Relaxed crystal structures

Ba4Cu7Ge3P13 (R3c), relaxed in r2SCAN:
{"group": "R3c", "cell": {"a": 14.35, "c": 17.43}, "sites": [["Ba", "6a", 0, 0, 0], ["Ba", "18b", 0.0008, 0.2511, 0.2477], ["Cu", "18b", 0.0001, 0.7518, 0.247], ["Cu", "6a", 0, 0, 0.1835], ["Cu", "18b", 0.2386, 0.1196, 0.9361], ["P", "6a", 0, 0, 0.8116], ["Ge", "18b", 0.7483, 0.8746, 0.0606], ["P", "18b", 0.8639, 0.029, 0.1395], ["P", "18b", 0.1379, 0.9764, 0.8565], ["P", "18b", 0.9327, 0.176, 0.0613], ["P", "18b", 0.0632, 0.8246, 0.9301]]}

Ba4Cu7Si3P13 (R3c), relaxed in r2SCAN:
{"group": "R3c", "cell": {"a": 14.251, "c": 17.331}, "sites": [["Ba", "6a", 0, 0, 0], ["Ba", "18b", 0.0017, 0.2512, 0.2493], ["Cu", "18b", 0.0004, 0.7514, 0.2486], ["Cu", "6a", 0, 0, 0.1848], ["Cu", "18b", 0.2447, 0.1232, 0.9366], ["P", "6a", 0, 0, 0.8134], ["Si", "18b", 0.7511, 0.8753, 0.0614], ["P", "18b", 0.861, 0.0253, 0.1389], ["P", "18b", 0.1388, 0.9768, 0.8586], ["P", "18b", 0.9361, 0.1769, 0.0626], ["P", "18b", 0.0648, 0.8252, 0.9346]]}

Ba3LaCu8P15 (C2/c), relaxed in r2SCAN:
{"group": "C2/c", "cell": {"a": 14.055, "b": 13.918, "c": 9.947, "beta": 89.86}, "sites": [["La", "4c", 0.25, 0.25, 0], ["Ba", "8f", 0.1304, 0.6196, -0.0147], ["Ba", "4e", 0, -0.0123, 0.25], ["Cu", "8f", 0.2521, 0.4335, 0.1842], ["Cu", "8f", 0.0927, 0.4021, 0.8853], ["Cu", "8f", 0.1962, 0.1901, 0.3105], ["Cu", "8f", 0.4656, 0.3439, -0.0092], ["P", "8f", 0.0687, 0.2519, 0.1955], ["P", "8f", 0.4394, 0.253, 0.1791], ["P", "8f", 0.2479, 0.4347, 0.8206], ["P", "8f", 0.0948, 0.4024, 0.1222], ["P", "8f", 0.3172, 0.3081, 0.3077], ["P", "8f", 0.3438, 0.4609, -0.0067], ["P", "8f", 0.3735, 0.3733, 0.4989], ["P", "4e", 0, 0.5014, 0.25]]}

BaCu7Tl3P16 (P-43n), relaxed in r2SCAN:
{"group": "P-43n", "cell": {"a": 9.931}, "sites": [["Ba", "2a", 0, 0, 0], ["Tl", "6c", 0.25, 0.5, 0], ["Cu", "6d", 0.25, 0, 0.5], ["Cu", "8e", 0.1861, 0.1861, 0.1861], ["P", "8e", 0.8162, 0.8162, 0.8162], ["P", "24i", 0.9998, 0.3047, 0.1132]]}

Rb5TaCu2P4 (P-1), relaxed in r2SCAN:
{"group": "P-1", "cell": {"a": 7.99, "b": 14.597, "c": 6.378, "alpha": 95.32, "beta": 102.41, "gamma": 100.93}, "sites": [["Ta", "2i", 0.2654, 0.2546, 0.0092], ["Rb", "2i", 0.7374, 0.2589, 0.8087], ["Cu", "2i", 0.356, 0.2158, 0.4243], ["Cu", "2i", 0.1213, 0.2399, 0.5773], ["P", "2i", 0.5364, 0.3192, 0.2754], ["P", "2i", 0.0581, 0.1849, 0.2052], ["P", "2i", 0.3156, 0.1413, 0.7313], ["P", "2i", 0.1392, 0.3698, 0.8195], ["Rb", "2i", 0.6276, 0.1037, 0.214], ["Rb", "2i", 0.9845, 0.4071, 0.2941], ["Rb", "2i", 0.5437, 0.4555, 0.7603], ["Rb", "2i", 0.8928, 0.0264, 0.7202]]}

Cs5TaCu2P4 (P21/c), relaxed in r2SCAN:
{"group": "P2_1/c", "cell": {"a": 6.425, "b": 16.631, "c": 15.263, "beta": 91.3}, "sites": [["Ta", "4e", 0.9433, 0.1161, 0.2527], ["Cu", "4e", 0.3492, 0.1773, 0.2433], ["Cu", "4e", 0.5476, 0.0589, 0.2256], ["P", "4e", 0.1206, 0.2167, 0.3455], ["P", "4e", 0.2119, 0.0637, 0.1634], ["P", "4e", 0.6712, 0.181, 0.167], ["P", "4e", 0.7701, 0.0056, 0.3279], ["Cs", "4e", 0.7554, 0.3691, 0.2611], ["Cs", "4e", 0.1536, 0.2803, 0.0928], ["Cs", "4e", 0.261, 0.0194, 0.4261], ["Cs", "4e", 0.6374, 0.21, 0.4385], ["Cs", "4e", 0.7659, 0.9407, 0.0767]]}

Rb5TaCu2P4 (P21/c), relaxed in r2SCAN:
{"group": "P2_1/c", "cell": {"a": 8.034, "b": 28.352, "c": 6.459, "beta": 100.5}, "sites": [["Ta", "4e", 0.1736, 0.1245, 0.9251], ["Rb", "4e", 0.6167, 0.1374, 0.7133], ["Cu", "4e", 0.2788, 0.1053, 0.3453], ["Cu", "4e", 0.0391, 0.1179, 0.5053], ["P", "4e", 0.4186, 0.1562, 0.1546], ["P", "4e", 0.9999, 0.0905, 0.1549], ["P", "4e", 0.2666, 0.0689, 0.677], ["P", "4e", 0.9977, 0.1813, 0.7106], ["Rb", "4e", 0.6004, 0.0499, 0.1747], ["Rb", "4e", 0.8332, 0.2007, 0.1831], ["Rb", "4e", 0.2743, 0.2316, 0.4694], ["Rb", "4e", 0.8779, 0.0167, 0.7103]]}

Rb5TaCu2P4 (P21/c), relaxed in r2SCAN:
{"group": "P2_1/c", "cell": {"a": 6.371, "b": 15.869, "c": 14.629, "beta": 91.27}, "sites": [["Ta", "4e", 0.9487, 0.1216, 0.257], ["Cu", "4e", 0.3571, 0.1853, 0.2472], ["Cu", "4e", 0.5514, 0.0596, 0.2291], ["P", "4e", 0.1281, 0.2275, 0.3533], ["P", "4e", 0.2165, 0.0665, 0.1623], ["P", "4e", 0.6757, 0.1876, 0.1659], ["P", "4e", 0.7751, 0.0065, 0.3377], ["Rb", "4e", 0.7757, 0.3745, 0.2568], ["Rb", "4e", 0.1589, 0.2828, 0.092], ["Rb", "4e", 0.269, 0.0251, 0.4267], ["Rb", "4e", 0.6449, 0.224, 0.4395], ["Rb", "4e", 0.7733, 0.9464, 0.0779]]}

Rb5TaCu2P4 (Pc), relaxed in r2SCAN:
{"group": "Pc", "cell": {"a": 7.996, "b": 14.88, "c": 6.541, "beta": 100.1}, "sites": [["Ta", "2a", 0.1736, 0.2637, 0.9251], ["Rb", "2a", 0.6408, 0.27, 0.7118], ["Cu", "2a", 0.2788, 0.227, 0.3418], ["Cu", "2a", 0.0406, 0.2488, 0.5094], ["P", "2a", 0.4204, 0.3223, 0.151], ["P", "2a", 1.0041, 0.1936, 0.1581], ["P", "2a", 0.2738, 0.1628, 0.6763], ["P", "2a", 1.0006, 0.3717, 0.7135], ["Rb", "2a", 0.5721, 0.1167, 0.1463], ["Rb", "2a", 0.8372, 0.4061, 0.1851], ["Rb", "2a", 0.2902, 0.4621, 0.4843], ["Rb", "2a", 1.0805, 0.0011, 0.9024]]}
